Relaxed structures from a DFT study of bis(1-dimethylamino-2-methyl-2-propoxo)germanium adsorbed on bare Cu(111)

They can include metastable forms and reference structures, such as a clean host or a free molecule. Learned potentials proposed many of the starting structures, and made any amorphous part.

A slab (C12Cu108GeH28N2O2), relaxed in r2SCAN+rVV10 with the first 54 atoms held:
153
Lattice="13.0813 0 0 -6.5407 11.3288 0 0 0 30" pbc="T T F"
Cu 2.907 0 5
Cu 7.267 0 5
Cu 11.628 0 5
Cu 0.727 1.259 5
Cu 5.087 1.259 5
Cu 9.448 1.259 5
Cu -1.454 2.518 5
Cu 2.907 2.518 5
Cu 7.267 2.518 5
Cu 0.727 3.776 5
Cu 5.087 3.776 5
Cu 9.448 3.776 5
Cu -1.454 5.035 5
Cu 2.907 5.035 5
Cu 7.267 5.035 5
Cu -3.634 6.294 5
Cu 0.727 6.294 5
Cu 5.087 6.294 5
Cu -1.454 7.553 5
Cu 2.907 7.553 5
Cu 7.267 7.553 5
Cu -3.634 8.811 5
Cu 0.727 8.811 5
Cu 5.087 8.811 5
Cu -5.814 10.07 5
Cu -1.454 10.07 5
Cu 2.907 10.07 5
Cu 1.454 0 7.056
Cu 5.814 0 7.056
Cu 10.174 0 7.056
Cu -0.727 1.259 7.056
Cu 3.634 1.259 7.056
Cu 7.994 1.259 7.056
Cu 1.454 2.518 7.056
Cu 5.814 2.518 7.056
Cu 10.174 2.518 7.056
Cu -0.727 3.776 7.056
Cu 3.634 3.776 7.056
Cu 7.994 3.776 7.056
Cu -2.907 5.035 7.056
Cu 1.454 5.035 7.056
Cu 5.814 5.035 7.056
Cu -0.727 6.294 7.056
Cu 3.634 6.294 7.056
Cu 7.994 6.294 7.056
Cu -2.907 7.553 7.056
Cu 1.454 7.553 7.056
Cu 5.814 7.553 7.056
Cu -5.087 8.811 7.056
Cu -0.727 8.811 7.056
Cu 3.634 8.811 7.056
Cu -2.907 10.07 7.056
Cu 1.454 10.07 7.056
Cu 5.814 10.07 7.056
Cu 2.173 1.244 9.097
Cu 10.898 1.249 9.097
Cu 6.527 1.251 9.098
Cu -0.006 2.508 9.1
Cu 4.358 2.516 9.127
Cu 8.712 2.508 9.099
Cu 2.174 3.763 9.102
Cu 6.526 3.777 9.141
Cu 10.898 3.766 9.097
Cu -0.003 5.024 9.099
Cu 4.354 5.007 9.114
Cu 8.704 5.019 9.121
Cu -2.18 6.279 9.092
Cu 2.174 6.282 9.095
Cu 6.541 6.265 9.119
Cu -0.004 7.539 9.098
Cu 4.352 7.542 9.086
Cu 8.716 7.536 9.087
Cu -2.187 8.793 9.091
Cu 2.173 8.803 9.094
Cu 6.53 8.798 9.085
Cu -4.372 10.054 9.092
Cu -0.006 10.057 9.092
Cu 4.352 10.062 9.093
Cu -2.191 11.314 9.096
Cu 2.176 11.32 9.094
Cu 6.532 11.316 9.096
Cu 0.702 1.237 11.134
Cu 5.07 1.22 11.133
Cu 9.445 1.236 11.131
Cu 2.866 2.492 11.139
Cu 7.262 2.485 11.126
Cu 11.621 2.498 11.145
Cu 9.461 3.747 11.131
Cu 0.706 3.761 11.143
Cu -1.459 5.019 11.14
Cu 2.875 5.022 11.138
Cu -3.612 6.293 11.117
Cu 0.715 6.278 11.144
Cu 5.069 6.294 11.1
Cu -1.453 7.535 11.14
Cu 2.888 7.541 11.122
Cu 7.264 7.564 11.107
Cu -3.636 8.794 11.119
Cu 0.72 8.791 11.142
Cu 5.076 8.804 11.123
Cu -1.457 10.034 11.118
Cu 2.9 10.05 11.138
Cu 7.247 10.054 11.131
Cu -3.657 11.302 11.125
Cu 0.725 11.297 11.117
Cu 5.073 11.31 11.14
Cu 5.053 3.759 11.235
Cu 7.303 5.05 11.237
H 4.85 0.873 13.284
H 7.37 1.207 13.429
H -3.897 10.665 13.384
Ge 5.674 3.869 13.48
O 7.299 4.74 13.522
H 5.605 6.889 13.465
H 2.643 1.871 13.667
H 3.89 6.571 13.739
H 9.15 6.654 13.722
H 7.566 7.416 13.843
C 4.859 6.67 14.23
C 4.909 0.519 14.348
H -1.243 10.827 14.292
C 8.279 6.779 14.371
C 7.332 1.014 14.508
C -3.683 10.623 14.479
C 2.811 1.661 14.746
H 9.633 4.459 14.735
C 7.705 5.412 14.724
H -3.112 9.711 14.663
H 1.022 11.286 14.66
N 3.59 0.454 14.934
O 5.733 2.783 14.93
N 5.189 5.412 14.919
H 4.824 7.498 14.946
H 8.111 1.613 14.98
H -4.646 10.562 14.991
C 5.963 1.373 15.073
H 1.834 1.548 15.218
H 3.328 2.512 15.18
H 3.172 4.94 15.249
H 8.602 7.297 15.278
C 8.782 4.578 15.409
H 8.389 3.594 15.66
C 6.468 5.511 15.662
C 4.085 5.064 15.832
H 6.484 6.449 16.227
H 4.326 4.135 16.343
H 9.126 5.065 16.326
H 6.48 4.673 16.357
C 5.92 1.109 16.573
H 3.937 5.867 16.56
H 6.07 0.047 16.779
H 4.952 1.398 16.982
H 6.709 1.678 17.067

A slab (C12Cu108GeH28N2O2), relaxed in r2SCAN+rVV10 with the first 54 atoms held:
153
Lattice="13.0813 0 0 -6.5407 11.3288 0 0 0 30" pbc="T T F"
Cu 2.907 0 5
Cu 7.267 0 5
Cu 11.628 0 5
Cu 0.727 1.259 5
Cu 5.087 1.259 5
Cu 9.448 1.259 5
Cu -1.454 2.518 5
Cu 2.907 2.518 5
Cu 7.267 2.518 5
Cu 0.727 3.776 5
Cu 5.087 3.776 5
Cu 9.448 3.776 5
Cu -1.454 5.035 5
Cu 2.907 5.035 5
Cu 7.267 5.035 5
Cu -3.634 6.294 5
Cu 0.727 6.294 5
Cu 5.087 6.294 5
Cu -1.454 7.553 5
Cu 2.907 7.553 5
Cu 7.267 7.553 5
Cu -3.634 8.811 5
Cu 0.727 8.811 5
Cu 5.087 8.811 5
Cu -5.814 10.07 5
Cu -1.454 10.07 5
Cu 2.907 10.07 5
Cu 1.454 0 7.056
Cu 5.814 0 7.056
Cu 10.174 0 7.056
Cu -0.727 1.259 7.056
Cu 3.634 1.259 7.056
Cu 7.994 1.259 7.056
Cu 1.454 2.518 7.056
Cu 5.814 2.518 7.056
Cu 10.174 2.518 7.056
Cu -0.727 3.776 7.056
Cu 3.634 3.776 7.056
Cu 7.994 3.776 7.056
Cu -2.907 5.035 7.056
Cu 1.454 5.035 7.056
Cu 5.814 5.035 7.056
Cu -0.727 6.294 7.056
Cu 3.634 6.294 7.056
Cu 7.994 6.294 7.056
Cu -2.907 7.553 7.056
Cu 1.454 7.553 7.056
Cu 5.814 7.553 7.056
Cu -5.087 8.811 7.056
Cu -0.727 8.811 7.056
Cu 3.634 8.811 7.056
Cu -2.907 10.07 7.056
Cu 1.454 10.07 7.056
Cu 5.814 10.07 7.056
Cu 2.176 1.249 9.095
Cu 6.526 1.238 9.085
Cu 10.875 1.245 9.124
Cu 0.002 2.505 9.086
Cu 4.353 2.505 9.098
Cu 8.716 2.484 9.116
Cu 2.179 3.764 9.099
Cu 6.53 3.763 9.084
Cu 10.893 3.768 9.084
Cu -0.005 5.023 9.096
Cu 4.355 5.023 9.101
Cu 8.709 5.036 9.101
Cu -2.199 6.29 9.139
Cu 2.178 6.282 9.096
Cu 6.531 6.286 9.101
Cu -0.017 7.533 9.119
Cu 4.355 7.54 9.1
Cu 8.711 7.53 9.112
Cu -2.181 8.782 9.12
Cu 2.175 8.797 9.088
Cu 6.533 8.803 9.096
Cu -4.368 10.06 9.088
Cu -0.004 10.053 9.085
Cu 4.355 10.056 9.094
Cu -2.189 11.314 9.089
Cu 2.182 11.327 9.128
Cu 6.534 11.322 9.09
Cu 0.725 1.236 11.138
Cu 5.069 1.239 11.139
Cu -1.429 2.496 11.095
Cu 2.897 2.496 11.143
Cu 7.224 2.5 11.095
Cu 0.73 3.752 11.141
Cu 5.063 3.754 11.145
Cu 9.434 3.768 11.069
Cu -1.448 4.997 11.118
Cu 2.901 5.013 11.145
Cu 7.215 5.01 11.124
Cu 0.743 6.263 11.129
Cu 5.064 6.278 11.147
Cu 2.899 7.532 11.141
Cu 7.228 7.543 11.142
Cu -3.651 8.809 11.108
Cu 0.738 8.807 11.121
Cu 5.073 8.793 11.145
Cu 2.905 10.037 11.128
Cu -1.459 10.069 11.118
Cu 7.255 10.055 11.13
Cu -3.642 11.317 11.129
Cu 0.706 11.309 11.114
Cu 5.094 11.297 11.121
Cu 9.393 6.28 11.212
Cu -1.431 7.55 11.227
Cu 9.447 1.228 11.293
H 9.054 3.438 13.03
H 10.733 3.134 13.527
Ge -3.125 6.247 13.474
O -1.426 6.948 13.505
H -2.782 9.253 13.555
N 9.462 1.511 13.667
H 7.362 1.642 13.717
H 8.025 0.006 13.79
C 9.688 2.955 13.8
H 0.689 8.523 13.764
H -4.526 9.14 13.8
H 11.501 1.048 13.869
H 3.865 10.989 13.879
H -0.749 9.517 14
C 8.164 1.033 14.139
C 10.535 0.688 14.23
C -3.559 9.108 14.305
H 7.473 4.487 14.407
C -0.131 8.741 14.456
H 0.862 6.245 14.665
C -0.909 7.462 14.738
O 10.075 5.052 14.852
N -3.395 7.802 14.964
H -3.507 9.915 15.044
C 9.417 3.793 15.073
H 8.093 1.039 15.237
H 10.532 0.687 15.327
C 7.927 4.035 15.295
C 0.023 6.417 15.343
H 7.629 7.531 15.265
H 0.299 9.133 15.382
H 7.391 3.111 15.511
H -0.514 5.479 15.483
C -2.112 7.705 15.698
C 8.545 7.559 15.858
H 11.133 3.033 16.147
H 7.781 4.706 16.143
C 10.071 3.217 16.321
H 0.416 6.756 16.306
H -1.962 8.617 16.287
H 8.686 6.605 16.357
H -2.207 6.855 16.372
H 9.594 2.282 16.623
H -4.614 8.36 16.6
H 9.974 3.931 17.142

A slab (C12Cu108GeH28N2O2), relaxed in r2SCAN+rVV10 with the first 54 atoms held:
153
Lattice="13.0813 0 0 -6.5407 11.3288 0 0 0 30" pbc="T T F"
Cu 2.907 0 5
Cu 7.267 0 5
Cu 11.628 0 5
Cu 0.727 1.259 5
Cu 5.087 1.259 5
Cu 9.448 1.259 5
Cu -1.454 2.518 5
Cu 2.907 2.518 5
Cu 7.267 2.518 5
Cu 0.727 3.776 5
Cu 5.087 3.776 5
Cu 9.448 3.776 5
Cu -1.454 5.035 5
Cu 2.907 5.035 5
Cu 7.267 5.035 5
Cu -3.634 6.294 5
Cu 0.727 6.294 5
Cu 5.087 6.294 5
Cu -1.454 7.553 5
Cu 2.907 7.553 5
Cu 7.267 7.553 5
Cu -3.634 8.811 5
Cu 0.727 8.811 5
Cu 5.087 8.811 5
Cu -5.814 10.07 5
Cu -1.454 10.07 5
Cu 2.907 10.07 5
Cu 1.454 0 7.056
Cu 5.814 0 7.056
Cu 10.174 0 7.056
Cu -0.727 1.259 7.056
Cu 3.634 1.259 7.056
Cu 7.994 1.259 7.056
Cu 1.454 2.518 7.056
Cu 5.814 2.518 7.056
Cu 10.174 2.518 7.056
Cu -0.727 3.776 7.056
Cu 3.634 3.776 7.056
Cu 7.994 3.776 7.056
Cu -2.907 5.035 7.056
Cu 1.454 5.035 7.056
Cu 5.814 5.035 7.056
Cu -0.727 6.294 7.056
Cu 3.634 6.294 7.056
Cu 7.994 6.294 7.056
Cu -2.907 7.553 7.056
Cu 1.454 7.553 7.056
Cu 5.814 7.553 7.056
Cu -5.087 8.811 7.056
Cu -0.727 8.811 7.056
Cu 3.634 8.811 7.056
Cu -2.907 10.07 7.056
Cu 1.454 10.07 7.056
Cu 5.814 10.07 7.056
Cu 2.17 1.247 9.095
Cu 6.529 1.239 9.098
Cu 10.899 1.259 9.134
Cu -0.03 2.504 9.131
Cu 4.356 2.5 9.101
Cu 8.704 2.496 9.086
Cu 10.894 3.746 9.121
Cu 2.184 3.76 9.087
Cu 6.534 3.759 9.094
Cu 0.003 5.024 9.076
Cu 4.359 5.015 9.094
Cu 8.72 5.039 9.112
Cu -2.204 6.289 9.098
Cu 2.183 6.28 9.093
Cu 6.537 6.278 9.092
Cu -0.011 7.541 9.097
Cu 4.355 7.541 9.095
Cu 8.724 7.537 9.126
Cu -2.195 8.8 9.115
Cu 2.172 8.795 9.101
Cu 6.531 8.802 9.09
Cu -4.366 10.053 9.111
Cu -0.01 10.054 9.099
Cu 4.348 10.062 9.093
Cu -2.189 11.316 9.101
Cu 2.169 11.308 9.092
Cu 6.53 11.319 9.095
Cu -1.446 5.035 11.048
Cu 0.725 1.23 11.132
Cu 5.076 1.239 11.147
Cu 9.417 1.218 11.118
Cu 2.902 2.495 11.143
Cu 7.24 2.489 11.135
Cu 9.405 3.737 11.094
Cu 0.753 3.756 11.095
Cu 5.073 3.753 11.145
Cu 2.905 5.016 11.14
Cu 7.236 5.005 11.133
Cu 0.738 6.287 11.113
Cu 5.063 6.27 11.12
Cu -1.452 7.545 11.14
Cu 2.901 7.535 11.144
Cu 7.238 7.538 11.104
Cu 0.72 8.797 11.143
Cu 5.067 8.794 11.131
Cu 2.893 10.048 11.142
Cu -1.457 10.062 11.144
Cu 7.248 10.055 11.131
Cu -3.642 11.319 11.141
Cu 0.712 11.306 11.145
Cu 5.075 11.294 11.138
Cu 9.432 6.255 11.234
Cu -3.645 8.813 11.186
Cu 11.614 2.486 11.313
H -1.217 4.759 12.924
H 9.534 3.551 13.535
Ge -3.392 6.596 13.523
H 6.417 6.422 13.573
H 7.072 8.062 13.566
N -1.568 2.846 13.671
H 0.138 4.013 13.742
H 9.706 1.806 13.768
C -0.942 4.167 13.818
H -0.299 6.752 13.807
O -3.189 8.35 13.949
H 11.843 0.815 14.036
H 0.226 1.803 14.002
C 10.104 2.78 14.06
C 6.827 7.212 14.204
H -5.399 9.852 14.17
C -0.814 1.776 14.334
H -3.952 10.822 14.376
H 7.4 4.718 14.765
C -0.213 6.292 14.797
O -2.554 5.69 14.88
H 0.812 5.931 14.91
N 8.035 6.713 14.884
H 6.076 7.514 14.941
C -4.582 10.071 14.857
C -1.228 5.16 14.964
H 9.959 2.917 15.139
C -3.73 8.841 15.172
H -0.852 1.857 15.429
C 7.715 5.426 15.533
H -0.397 7.065 15.543
H -1.989 10.027 15.606
H -4.999 10.499 15.773
C 8.56 7.696 15.862
H 8.602 5.05 16.035
C -2.584 9.254 16.093
H 6.897 5.564 16.246
H -1.944 8.398 16.302
C -1.091 4.549 16.355
H -1.842 3.78 16.532
H -0.101 4.106 16.483
H -3.845 7.143 16.512
H 7.732 8.093 16.459
H -2.965 9.649 17.039
H -1.219 5.331 17.108

A slab (C12Cu108GeH28N2O2), relaxed in r2SCAN+rVV10 with the first 54 atoms held:
153
Lattice="13.0813 0 0 -6.5407 11.3288 0 0 0 30" pbc="T T F"
Cu 2.907 0 5
Cu 7.267 0 5
Cu 11.628 0 5
Cu 0.727 1.259 5
Cu 5.087 1.259 5
Cu 9.448 1.259 5
Cu -1.454 2.518 5
Cu 2.907 2.518 5
Cu 7.267 2.518 5
Cu 0.727 3.776 5
Cu 5.087 3.776 5
Cu 9.448 3.776 5
Cu -1.454 5.035 5
Cu 2.907 5.035 5
Cu 7.267 5.035 5
Cu -3.634 6.294 5
Cu 0.727 6.294 5
Cu 5.087 6.294 5
Cu -1.454 7.553 5
Cu 2.907 7.553 5
Cu 7.267 7.553 5
Cu -3.634 8.811 5
Cu 0.727 8.811 5
Cu 5.087 8.811 5
Cu -5.814 10.07 5
Cu -1.454 10.07 5
Cu 2.907 10.07 5
Cu 1.454 0 7.056
Cu 5.814 0 7.056
Cu 10.174 0 7.056
Cu -0.727 1.259 7.056
Cu 3.634 1.259 7.056
Cu 7.994 1.259 7.056
Cu 1.454 2.518 7.056
Cu 5.814 2.518 7.056
Cu 10.174 2.518 7.056
Cu -0.727 3.776 7.056
Cu 3.634 3.776 7.056
Cu 7.994 3.776 7.056
Cu -2.907 5.035 7.056
Cu 1.454 5.035 7.056
Cu 5.814 5.035 7.056
Cu -0.727 6.294 7.056
Cu 3.634 6.294 7.056
Cu 7.994 6.294 7.056
Cu -2.907 7.553 7.056
Cu 1.454 7.553 7.056
Cu 5.814 7.553 7.056
Cu -5.087 8.811 7.056
Cu -0.727 8.811 7.056
Cu 3.634 8.811 7.056
Cu -2.907 10.07 7.056
Cu 1.454 10.07 7.056
Cu 5.814 10.07 7.056
Cu 6.53 1.242 9.093
Cu 10.889 1.244 9.098
Cu 2.172 1.251 9.092
Cu -0.01 2.504 9.097
Cu 4.356 2.507 9.094
Cu 8.713 2.5 9.098
Cu 2.177 3.766 9.093
Cu 6.533 3.763 9.098
Cu 10.894 3.771 9.123
Cu -0.019 5.031 9.122
Cu 4.354 5.025 9.099
Cu 8.712 5.023 9.098
Cu -2.18 6.28 9.127
Cu 2.165 6.283 9.106
Cu 6.533 6.285 9.097
Cu -0.012 7.541 9.092
Cu 4.355 7.539 9.099
Cu 8.71 7.54 9.091
Cu -2.18 8.781 9.114
Cu 2.173 8.793 9.1
Cu 6.534 8.8 9.1
Cu -4.368 10.059 9.094
Cu -0.008 10.052 9.094
Cu 4.352 10.053 9.096
Cu -2.192 11.32 9.088
Cu 2.17 11.311 9.096
Cu 6.531 11.314 9.096
Cu 0.721 1.23 11.128
Cu 5.074 1.244 11.138
Cu 9.429 1.228 11.134
Cu 2.904 2.495 11.13
Cu 7.239 2.495 11.128
Cu 11.612 2.477 11.131
Cu 0.732 3.751 11.111
Cu 5.072 3.76 11.139
Cu 9.412 3.753 11.128
Cu 2.902 5.02 11.137
Cu 7.241 5.023 11.129
Cu 5.076 6.279 11.143
Cu 9.418 6.29 11.13
Cu 2.907 7.538 11.14
Cu 7.25 7.538 11.143
Cu -3.655 8.794 11.122
Cu 0.731 8.819 11.133
Cu 5.078 8.793 11.142
Cu 7.258 10.05 11.142
Cu -1.464 10.074 11.106
Cu 2.903 10.053 11.136
Cu -3.648 11.315 11.125
Cu 0.713 11.317 11.134
Cu 5.08 11.297 11.133
Cu -1.472 4.995 11.21
Cu 0.73 6.289 11.158
Cu -1.456 7.549 11.201
H 11.36 2.803 13.203
H 8.963 3.655 13.21
H 0.674 3.441 13.325
Ge -0.685 6.86 13.322
H -2.765 9.435 13.44
H 9.379 1.194 13.66
H 0.751 9.564 13.734
O -1.374 5.222 13.769
H -1.173 10.054 13.892
C 11.37 2.908 14.325
C 9.119 3.811 14.311
C 0.57 3.852 14.34
H -3.631 7.465 14.348
C -2.059 9.546 14.266
H 1.188 4.745 14.416
H 9.503 4.82 14.428
H 2.313 9.16 14.405
O 0.69 7.003 14.498
C -0.89 4.17 14.638
C 9.488 1.495 14.725
H -1.159 2.043 14.703
C 1.27 9.348 14.671
H 8.139 3.715 14.781
N -1.728 8.216 14.804
N 10.03 2.834 14.852
H 0.948 3.095 15.032
H -2.524 10.155 15.049
H 10.143 0.772 15.213
H 8.499 1.455 15.183
C -2.984 7.571 15.222
H 1.223 10.235 15.308
C 0.704 8.118 15.378
H -2.772 6.588 15.631
C -0.738 8.3 15.898
H -3.494 8.184 15.973
C -1.048 4.551 16.106
H 2.613 7.569 16.193
H -0.42 5.412 16.329
H -2.087 4.762 16.353
H -0.852 9.247 16.436
H -0.947 7.485 16.59
C 1.602 7.756 16.556
H -0.728 3.719 16.736
H 1.243 6.856 17.056
H 1.64 8.573 17.281

The free adsorbate (C12GeH28N2O2), relaxed in r2SCAN+rVV10:
45
C12GeH28N2O2
Ge 0.099 0.533 -1.459
O 1.712 1.397 -1.263
C 1.982 2.105 -0.068
C 2.912 1.288 0.829
C 2.672 3.419 -0.438
C 0.647 2.343 0.698
N -0.525 2.173 -0.188
C -0.722 3.326 -1.081
C -1.742 1.925 0.596
H 2.441 0.335 1.071
H 3.134 1.82 1.758
H 3.85 1.098 0.306
H 3.572 3.197 -1.012
H 2.032 4.055 -1.05
H 2.959 3.977 0.456
H 0.62 3.339 1.156
H 0.544 1.592 1.479
H -0.844 4.245 -0.499
H 0.136 3.419 -1.742
H -1.613 3.159 -1.684
H -1.573 1.063 1.235
H -2.568 1.712 -0.082
H -1.994 2.799 1.206
O 0.088 -0.494 0.09
C 0.343 -1.899 0.046
C 1.621 -2.165 -0.757
C 0.531 -2.361 1.485
C -0.797 -2.683 -0.638
N -2.003 -2.897 0.146
C -2.869 -3.85 -0.523
C -2.724 -1.667 0.411
H 2.427 -1.528 -0.392
H 1.469 -1.94 -1.817
H 1.931 -3.209 -0.676
H 1.398 -1.859 1.92
H -0.35 -2.127 2.082
H 0.69 -3.44 1.53
H -0.407 -3.674 -0.889
H -1.026 -2.178 -1.598
H -2.343 -4.795 -0.667
H -3.752 -4.036 0.091
H -3.21 -3.492 -1.513
H -3.02 -1.144 -0.519
H -3.628 -1.894 0.98
H -2.099 -0.991 0.987

A slab (C12Cu108GeH28N2O2), relaxed in rev-vdW-DF2 with the first 54 atoms held:
153
Lattice="13.2553 0 0 -6.6277 11.4794 0 0 0 30.399" pbc="T T F"
Cu 2.946 0 5.066
Cu 7.364 0 5.066
Cu 11.783 0 5.066
Cu 0.737 1.276 5.066
Cu 5.155 1.276 5.066
Cu 9.574 1.276 5.066
Cu -1.473 2.551 5.066
Cu 2.946 2.551 5.066
Cu 7.364 2.551 5.066
Cu 0.737 3.826 5.066
Cu 5.155 3.826 5.066
Cu 9.574 3.826 5.066
Cu -1.473 5.102 5.066
Cu 2.946 5.102 5.066
Cu 7.364 5.102 5.066
Cu -3.682 6.378 5.066
Cu 0.737 6.378 5.066
Cu 5.155 6.378 5.066
Cu -1.473 7.654 5.066
Cu 2.946 7.654 5.066
Cu 7.364 7.654 5.066
Cu -3.682 8.928 5.066
Cu 0.737 8.928 5.066
Cu 5.155 8.928 5.066
Cu -5.891 10.204 5.066
Cu -1.473 10.204 5.066
Cu 2.946 10.204 5.066
Cu 1.473 0 7.15
Cu 5.891 0 7.15
Cu 10.309 0 7.15
Cu -0.737 1.276 7.15
Cu 3.682 1.276 7.15
Cu 8.1 1.276 7.15
Cu 1.473 2.551 7.15
Cu 5.891 2.551 7.15
Cu 10.309 2.551 7.15
Cu -0.737 3.826 7.15
Cu 3.682 3.826 7.15
Cu 8.1 3.826 7.15
Cu -2.946 5.102 7.15
Cu 1.473 5.102 7.15
Cu 5.891 5.102 7.15
Cu -0.737 6.378 7.15
Cu 3.682 6.378 7.15
Cu 8.1 6.378 7.15
Cu -2.946 7.654 7.15
Cu 1.473 7.654 7.15
Cu 5.891 7.654 7.15
Cu -5.155 8.928 7.15
Cu -0.737 8.928 7.15
Cu 3.682 8.928 7.15
Cu -2.946 10.204 7.15
Cu 1.473 10.204 7.15
Cu 5.891 10.204 7.15
Cu 2.199 1.256 9.215
Cu 6.612 1.264 9.216
Cu 11.04 1.261 9.217
Cu -0.009 2.535 9.219
Cu 4.414 2.544 9.246
Cu 8.825 2.537 9.217
Cu 2.2 3.807 9.221
Cu 11.039 3.811 9.217
Cu -0.007 5.085 9.219
Cu 4.41 5.067 9.233
Cu 8.817 5.081 9.24
Cu 6.626 6.345 9.235
Cu -2.213 6.357 9.212
Cu 2.2 6.36 9.213
Cu -0.007 7.634 9.218
Cu 4.407 7.638 9.204
Cu 8.829 7.632 9.208
Cu -2.219 8.905 9.211
Cu 2.199 8.915 9.213
Cu 6.614 8.911 9.206
Cu -4.433 10.182 9.212
Cu -0.009 10.185 9.211
Cu 4.407 10.191 9.214
Cu -2.223 11.46 9.213
Cu 2.203 11.465 9.213
Cu 6.616 11.462 9.216
Cu 6.609 3.823 9.263
Cu 5.133 6.367 11.242
Cu 0.709 1.245 11.286
Cu 5.134 1.225 11.28
Cu 9.565 1.245 11.281
Cu 2.902 2.514 11.287
Cu 7.355 2.511 11.275
Cu 11.77 2.523 11.294
Cu 0.713 3.802 11.294
Cu 9.577 3.791 11.283
Cu -1.484 5.076 11.291
Cu 2.911 5.078 11.286
Cu -3.67 6.366 11.27
Cu 0.72 6.352 11.294
Cu -1.48 7.626 11.29
Cu 2.923 7.632 11.27
Cu 7.354 7.652 11.259
Cu -3.692 8.903 11.272
Cu 0.725 8.9 11.291
Cu 5.138 8.91 11.276
Cu -1.482 10.161 11.267
Cu 2.933 10.175 11.289
Cu 7.341 10.179 11.284
Cu -3.708 11.444 11.272
Cu 0.73 11.44 11.264
Cu 5.137 11.452 11.29
Cu 5.117 3.796 11.384
Cu 7.387 5.106 11.387
H 5.007 0.815 13.505
H 7.504 1.309 13.657
Ge 5.698 3.887 13.696
H 5.486 6.924 13.688
H -3.746 10.553 13.67
H 2.707 1.658 13.836
O 7.305 4.835 13.768
H 3.774 6.543 13.977
H 9.047 6.861 13.969
H 7.407 7.532 14.062
C 4.749 6.68 14.465
H -1.111 10.944 14.539
C 5.073 0.472 14.58
C 8.155 6.941 14.611
C 7.474 1.114 14.744
C -3.534 10.592 14.771
H 7.773 0.065 14.899
C 2.893 1.497 14.93
H 9.654 4.712 15.016
C 7.656 5.54 14.973
H -2.902 9.726 15.017
N 3.75 0.347 15.159
H 8.219 1.765 15.221
O 5.76 2.789 15.178
N 5.128 5.435 15.162
H 4.686 7.518 15.181
C 6.081 1.388 15.311
H 3.36 2.402 15.331
H -4.498 10.498 15.294
H 1.919 1.34 15.415
H 3.12 4.88 15.48
H 8.435 7.495 15.522
C 8.781 4.78 15.682
H 8.45 3.765 15.938
C 6.406 5.576 15.905
C 4.034 5.032 16.07
H 6.386 6.512 16.491
H 4.31 4.1 16.572
H 6.452 4.724 16.596
H 9.084 5.298 16.606
C 6.056 1.109 16.815
H 3.85 5.825 16.815
H 6.28 0.051 17.015
H 5.063 1.329 17.23
H 6.81 1.731 17.32
